Relaxed crystal structures

GaAl3N4 (I-42m), relaxed in r2SCAN:
{"group": "I-42m", "cell": {"a": 4.402, "c": 8.8}, "sites": [["Ga", "2a", 0, 0, 0], ["Al", "2b", 0, 0, 0.5], ["Al", "4d", 0, 0.5, 0.25], ["N", "8i", 0.2564, 0.2564, 0.1278]]}

Al3BN4 (Pmn21), relaxed in r2SCAN:
{"group": "Pmn2_1", "cell": {"a": 5.959, "b": 5.153, "c": 4.776}, "sites": [["B", "2a", 0, 0.8291, 0], ["Al", "4b", 0.2484, 0.3283, -0.0085], ["Al", "2a", 0, 0.1523, 0.4912], ["N", "2a", 0, 0.8223, 0.3328], ["N", "2a", 0, 0.1257, 0.8884], ["N", "4b", 0.2755, 0.3195, 0.3871]]}

ScAl3N4 (Cmmm), relaxed in r2SCAN:
{"group": "Cmmm", "cell": {"a": 8.319, "b": 5.9, "c": 2.956}, "sites": [["Sc", "2a", 0, 0, 0], ["Al", "2b", 0.5, 0, 0], ["Al", "4f", 0.25, 0.25, 0.5], ["N", "4g", 0.2587, 0, 0], ["N", "4j", 0, 0.2644, 0.5]]}

Mg3WN4 (I-43m), relaxed in r2SCAN:
{"group": "I-43m", "cell": {"a": 8.653}, "sites": [["W", "8c", 0.1363, 0.1363, 0.1363], ["Mg", "24g", 0.3758, 0.3758, 0.1239], ["N", "8c", 0.8847, 0.8847, 0.8847], ["N", "24g", 0.1233, 0.1233, 0.3589]]}

GaAl3N4 (P63mc), relaxed in r2SCAN:
{"group": "P6_3mc", "cell": {"a": 6.247, "c": 5.04}, "sites": [["Ga", "2b", "1/3", "2/3", 0], ["Al", "6c", 0.8339, 0.1661, -0.0006], ["N", "2b", "1/3", "2/3", 0.3899], ["N", "6c", 0.8368, 0.1632, 0.3757]]}

GaAl3N4 (P3m1), relaxed in r2SCAN:
{"group": "P3m1", "cell": {"a": 3.125, "c": 10.074}, "sites": [["Ga", "1b", "1/3", "2/3", 0], ["Al", "1c", "2/3", "1/3", 0.2525], ["Al", "1b", "1/3", "2/3", 0.4992], ["Al", "1c", "2/3", "1/3", 0.7457], ["N", "1b", "1/3", "2/3", 0.1951], ["N", "1c", "2/3", "1/3", 0.4408], ["N", "1b", "1/3", "2/3", 0.6875], ["N", "1c", "2/3", "1/3", 0.9339]]}
